Relaxed structures: Pm-3n V3Sn(110) on Ia-3 In2O3(110)

2 cells of V3Sn(110) on 1 of In2O3(110), with [1-1-1] along [1-1-1]; the film is strained by +3.0% and +3.0% in the plane and −3.2% along its normal. The learned potential PET-MAD placed the film on the substrate, for up to three pairs of terminations. DFT then relaxed up to 6 Å on each side of the interface, with the rest of the substrate held and the rest of the film rigid, and the same atoms of each slab alone.

The interface (48 In, 72 O, 16 Sn and 48 V atoms), relaxed in r2SCAN+rVV10:
184
Lattice="8.7904 0 0 -2.9301 8.2877 0 0 0 48" pbc="T T F"
O 5.238 4.043 6.995
O 7.971 2.082 7.053
O 3.271 1.745 7.225
O 2.665 6.654 7.224
In 1.256 2.319 7.293
In -1.455 4.167 7.415
In 1.458 8.286 7.408
O 0.714 4.318 7.507
O -2.014 6.248 7.527
In 4.649 6.015 7.584
In 4.574 2.972 8.736
O 0.418 7.234 8.922
O 5.415 0.959 8.98
O 0.979 1.196 9.017
In 1.666 5.467 8.997
In 7.533 1.316 9.071
O 3.728 4.884 9.226
O 4.901 7.501 9.22
O 6.699 3.355 9.302
In -1.678 7.342 9.317
O 0.862 4.142 10.517
O 3.621 2.295 10.576
In 4.191 0.141 10.653
O 6.532 5.861 10.82
In 1.471 2.06 10.914
In 4.378 6.213 10.88
O 2.234 6.554 10.916
O 8.112 1.843 11.148
In -1.255 3.996 11.13
O -0.832 8.263 11.201
In 1.661 5.041 12.421
O 5.007 0.755 12.502
O 5.007 7.531 12.499
O 3.887 4.938 12.562
In 4.199 2.83 12.662
In -1.662 6.974 12.662
O 1.973 2.9 12.822
O 6.29 3.239 12.762
O -0.429 5.159 12.826
In 7.129 1.175 12.903
O -0.69 8.175 14.133
O 1.973 6.181 14.197
In 4.199 6.355 14.216
O -0.429 2.224 14.393
In 4.395 0 14.456
In -1.465 4.144 14.456
O 6.29 6.064 14.52
In 1.661 1.933 14.697
O 3.887 2.107 14.716
O 6.55 0.113 14.78
In -1.269 7.113 16.01
O 6.29 3.129 16.087
O 3.887 5.387 16.091
O -0.429 5.049 16.151
In 7.522 1.314 16.251
In 1.661 5.458 16.251
O 0.853 0.757 16.414
O 1.973 3.35 16.35
O 0.853 7.533 16.41
In 4.199 3.247 16.491
O 3.783 8.286 17.722
In 7.129 4.283 17.805
O -2.24 6.439 17.785
O 3.62 1.735 17.981
In 1.465 2.072 18.045
In 4.395 6.216 18.045
O -0.69 2.408 18.109
O 2.24 5.992 18.305
In 1.661 8.149 18.286
O 5.007 4.146 18.368
In 7.522 0.897 19.599
O 0.957 0.794 19.74
O 2.077 3.387 19.676
O -0.853 4.899 19.68
In 4.199 2.83 19.839
In -1.662 6.974 19.839
O 0.429 7.383 19.939
O 5.431 1.015 20.003
O 4.903 7.044 19.999
In 1.269 5.319 20.08
O 5.17 4.031 21.311
O 7.833 2.037 21.374
In 1.269 2.211 21.393
In 4.395 0 21.634
In -1.465 4.144 21.634
O 2.501 6.368 21.57
O 3.36 1.92 21.697
In 4.592 6.077 21.874
O -1.973 6.25 21.893
O 0.69 4.257 21.957
In 4.612 2.963 23.147
O 5.446 0.894 23.315
O 0.934 1.236 23.258
O 0.44 7.268 23.319
In 7.511 1.317 23.438
In 1.652 5.45 23.451
O 4.947 7.481 23.547
O 6.712 3.418 23.601
O 3.758 4.893 23.572
In -1.649 7.408 23.688
O 3.649 2.26 24.912
O 0.86 4.217 24.938
In 4.16 0.139 24.963
In 1.523 2.204 25.066
In 4.444 6.147 25.132
O 6.66 5.953 25.33
In -1.177 4.1 25.393
O 2.311 6.668 25.408
O -0.649 2.002 25.519
O 2.006 0.087 25.624
O 4.353 4.667 26.68
O 4.681 7.6 26.716
In 4.554 2.445 26.948
O 2.111 2.523 27.17
In -1.849 7.085 27.174
In 2.322 6.173 27.447
In 8.056 1.831 27.595
O 6.579 3.884 27.864
O 0.138 5.15 27.971
O 0.672 7.963 28.006
V 2.268 1.073 28.364
V 1.415 3.717 28.39
V 4.983 4.883 28.388
V 4.384 7.749 28.457
V 4.744 0.347 29.395
V 6.056 2.48 29.356
V -1.139 4.468 29.363
V 0.179 6.586 29.394
V 6.235 7.079 29.948
V 0.447 2.018 29.997
V 3.283 2.961 30.021
V 3.333 6.066 29.971
Sn 2.479 0.431 31.012
Sn 7.015 0.4 30.987
Sn 1.146 4.545 31.006
Sn 5.432 4.573 31.035
V 4.76 1.935 31.678
V 7.658 3.025 31.683
V -1.096 6.072 31.674
V 1.786 7.177 31.668
V 0.347 0.417 32.701
V 1.819 2.481 32.657
V 3.275 4.557 32.701
V 4.751 6.632 32.68
V 6.2 0.948 33.548
V 0.384 8.176 33.547
V 6.248 4.021 33.553
V 0.336 5.095 33.56
Sn -0.374 2.492 34.295
Sn 4.02 2.491 34.289
Sn -1.841 6.635 34.289
Sn 2.557 6.636 34.295
V 1.808 0.947 35.07
V 1.845 4.033 35.072
V 4.738 5.091 35.07
V 4.775 8.177 35.072
V 4.748 0.422 35.979
V 6.214 2.494 35.978
V -1.112 4.566 35.979
V 0.354 6.638 35.978
V 0.386 1.95 36.901
V 3.26 3.028 36.9
V 3.316 6.094 36.901
V 6.19 7.172 36.9
Sn 2.561 0.414 37.634
Sn 6.941 0.422 37.629
Sn 1.081 4.566 37.629
Sn 5.491 4.558 37.634
V 4.819 1.928 38.512
V 7.616 3.053 38.509
V -1.042 6.072 38.512
V 1.756 7.197 38.509
V 0.355 0.419 39.266
V 1.824 2.496 39.264
V 3.286 4.563 39.266
V 4.755 6.64 39.264
V 6.208 0.955 40.187
V 6.246 4.034 40.185
V 0.348 5.099 40.187
V 0.386 8.178 40.185
Sn -0.356 2.488 41.05
Sn 4.015 2.503 41.048
Sn -1.845 6.647 41.048
Sn 2.574 6.632 41.05

The strained slab of Pm-3n V3Sn(110) alone (16 Sn and 48 V atoms), relaxed in r2SCAN+rVV10:
64
Lattice="8.7904 0 0 -2.9301 8.2877 0 0 0 25.92" pbc="T T F"
V 3.938 6.782 6.522
V 4.841 5.178 6.687
V 1.891 1.435 6.891
V 1.999 4.584 6.872
V 4.647 0.469 7.69
V 0.461 6.643 7.74
V 6.035 2.544 7.781
V -1.099 4.806 7.786
V 0.587 2.072 8.13
V 6.291 7.042 8.193
V 3.235 3.129 8.297
V 3.194 5.936 8.581
Sn 7.065 0.327 9.045
Sn 2.483 0.445 9.319
Sn 1.069 4.522 9.396
Sn 5.43 4.62 9.352
V 4.835 1.941 9.882
V 7.611 2.991 9.861
V -1.132 6.118 9.93
V 1.776 7.261 10.004
V 0.316 0.427 10.938
V 1.819 2.475 10.994
V 3.27 4.583 11.001
V 4.726 6.687 10.963
V 6.232 0.925 11.739
V 6.241 4.023 11.841
V 0.33 5.11 11.907
V 0.385 8.179 11.856
Sn -0.379 2.499 12.575
Sn 4.015 2.498 12.568
Sn -1.845 6.642 12.568
Sn 2.552 6.643 12.575
V 1.803 0.954 13.35
V 1.84 4.041 13.351
V 4.733 5.098 13.35
V 4.77 8.185 13.351
V 4.743 0.429 14.259
V 6.209 2.502 14.258
V -1.117 4.573 14.259
V 0.349 6.646 14.258
V 0.381 1.958 15.181
V 3.255 3.036 15.18
V 3.311 6.102 15.181
V 6.185 7.18 15.18
Sn 2.556 0.421 15.913
Sn 6.936 0.43 15.908
Sn 1.076 4.574 15.908
Sn 5.486 4.565 15.913
V 4.814 1.935 16.792
V 7.611 3.06 16.789
V -1.047 6.079 16.792
V 1.751 7.204 16.789
V 0.35 0.427 17.545
V 1.819 2.503 17.543
V 3.281 4.571 17.545
V 4.75 6.647 17.543
V 6.203 0.963 18.466
V 6.241 4.042 18.465
V 0.343 5.106 18.466
V 0.381 8.186 18.465
Sn -0.361 2.496 19.329
Sn 4.01 2.511 19.328
Sn 2.569 6.64 19.329
Sn -1.85 6.655 19.328

The interface (48 In, 72 O, 16 Sn and 48 V atoms), relaxed in r2SCAN+rVV10:
184
Lattice="8.7904 0 0 -2.9301 8.2877 0 0 0 48" pbc="T T F"
O 0.902 1.306 7.007
O 0.32 7.02 6.999
O 5.418 1.057 7.107
In 4.798 3.086 7.223
O 3.664 4.838 7.178
In 7.545 1.299 7.307
O 6.845 3.385 7.254
In 1.691 5.518 7.273
O 5 7.516 7.297
In -1.684 7.495 7.445
In 4.213 0.156 8.624
O 0.865 4.147 8.588
O 3.604 2.319 8.744
In 1.469 2.082 8.922
O 6.551 5.867 8.876
In 4.423 6.233 8.864
O 2.29 6.598 9.019
In -1.246 4.022 9.171
O 2.134 0.012 9.274
O -0.659 1.901 9.305
In 1.678 5.042 10.508
O 5.002 0.757 10.564
O 3.889 4.952 10.583
O 5.015 7.529 10.568
In -1.663 6.976 10.734
In 4.196 2.835 10.771
O 6.278 3.258 10.836
O 1.969 2.919 10.898
O -0.416 5.165 10.885
In 7.112 1.171 10.995
O -0.69 8.175 12.198
O 1.973 6.181 12.262
In 4.199 6.355 12.281
In 4.395 0 12.521
O -0.429 2.224 12.457
In -1.465 4.144 12.521
O 6.29 6.064 12.585
O 6.55 0.113 12.845
In 1.661 1.933 12.762
O 3.887 2.107 12.781
In -1.269 7.113 14.075
O 6.29 3.129 14.152
O -0.429 5.049 14.216
O 3.887 5.387 14.156
In 7.522 1.314 14.316
In 1.661 5.458 14.316
O 1.973 3.35 14.415
O 0.853 0.757 14.479
O 0.853 7.533 14.475
In 4.199 3.247 14.556
O 3.783 8.286 15.787
In 7.129 4.283 15.869
O -2.24 6.439 15.85
O 3.62 1.735 16.046
In 1.465 2.072 16.11
In 4.395 6.216 16.11
O -0.69 2.408 16.174
O 5.007 4.146 16.433
O 2.24 5.992 16.369
In 1.661 8.149 16.35
In 7.522 0.897 17.664
O 2.077 3.387 17.741
O -0.853 4.899 17.744
O 0.957 0.794 17.805
In 4.199 2.83 17.904
In -1.662 6.974 17.904
O 0.429 7.383 18.004
O 5.431 1.015 18.068
In 1.269 5.319 18.145
O 4.903 7.044 18.064
O 7.833 2.037 19.439
O 5.17 4.031 19.375
In 1.269 2.211 19.458
O 2.501 6.368 19.635
In 4.395 0 19.699
In -1.465 4.144 19.699
O 3.36 1.92 19.762
In 4.592 6.077 19.939
O 0.69 4.257 20.022
O -1.973 6.25 19.958
O 0.957 1.243 21.333
In 4.592 2.969 21.252
O 0.429 7.272 21.329
O 5.431 0.905 21.393
In 7.522 1.314 21.493
In 1.661 5.458 21.493
O 4.903 7.494 21.593
O 6.713 3.389 21.653
O 3.783 4.901 21.656
In -1.661 7.391 21.734
In 4.198 0.125 23.041
O 3.619 2.258 22.995
O 0.874 4.131 23.007
O 6.501 5.879 23.22
In 1.464 2.065 23.258
In 4.355 6.248 23.286
O 2.219 6.563 23.378
O 8.1 1.828 23.536
In -1.27 3.999 23.531
O 2.067 0.001 23.619
In 4.222 2.869 24.948
O 3.817 4.938 24.94
In 1.635 5.034 24.884
O 4.978 0.778 25.031
In -1.678 6.934 25.008
O 4.963 7.488 25.141
O 6.258 3.27 25.192
O -0.448 5.148 25.239
In 7.098 1.189 25.264
O 2.097 2.79 25.256
O -0.649 7.943 26.537
O -0.417 2.228 26.569
O 1.954 6.272 26.636
In 4.45 6.02 26.731
In 4.341 0.136 27.021
In 1.639 1.743 27.003
In 7.096 4.419 27.005
O 3.731 3.222 27.922
O 6.686 1.157 28.175
V -0.909 6.881 28.213
O -2.628 7.67 28.168
V -0.695 2.309 28.42
V 2.202 6.272 28.445
V 5.247 2.333 28.514
V 3.8 4.57 29.341
V 2.375 2.635 29.414
V 5.279 6.572 29.437
V 0.926 0.491 29.594
V 6.713 3.997 29.904
V 0.872 5.066 29.909
V 0.869 8.123 29.905
V 6.707 1.021 30.165
Sn 0.104 2.598 31.02
Sn -1.239 6.523 30.956
Sn 3.027 6.69 30.981
Sn 4.538 2.45 31.066
V 2.318 0.903 31.678
V 2.37 4.064 31.689
V 5.243 5.1 31.686
V 5.323 8.144 31.675
V 5.254 0.392 32.696
V 6.739 2.469 32.654
V -0.611 4.566 32.724
V 0.874 6.625 32.666
V 3.813 6.08 33.535
V -2.076 7.14 33.535
V 0.886 1.952 33.56
V 3.754 3.019 33.58
Sn 3.059 0.402 34.298
Sn 7.452 0.401 34.291
Sn 1.592 4.545 34.291
Sn 5.989 4.545 34.298
V 5.277 1.943 35.075
V -0.62 3.001 35.073
V -0.583 6.087 35.075
V 2.31 7.144 35.073
V 0.856 0.404 35.981
V 2.32 2.475 35.982
V 3.786 4.548 35.981
V 5.25 6.619 35.982
V 6.692 0.938 36.903
V 6.748 4.004 36.904
V 0.832 5.082 36.903
V 0.888 8.148 36.904
Sn 0.133 2.467 37.637
Sn 4.513 2.476 37.632
Sn -1.347 6.62 37.632
Sn 3.063 6.611 37.637
V 2.258 0.963 38.512
V 2.39 3.981 38.515
V 5.188 5.106 38.512
V 5.321 8.125 38.515
V 5.257 0.406 39.267
V 6.718 2.473 39.268
V -0.604 4.549 39.267
V 0.857 6.617 39.268
V 0.888 1.944 40.188
V 3.78 3.009 40.19
V 3.818 6.088 40.188
V -2.08 7.153 40.19
Sn 3.076 0.398 41.052
Sn 7.448 0.413 41.051
Sn 6.007 4.542 41.052
Sn 1.587 4.557 41.051
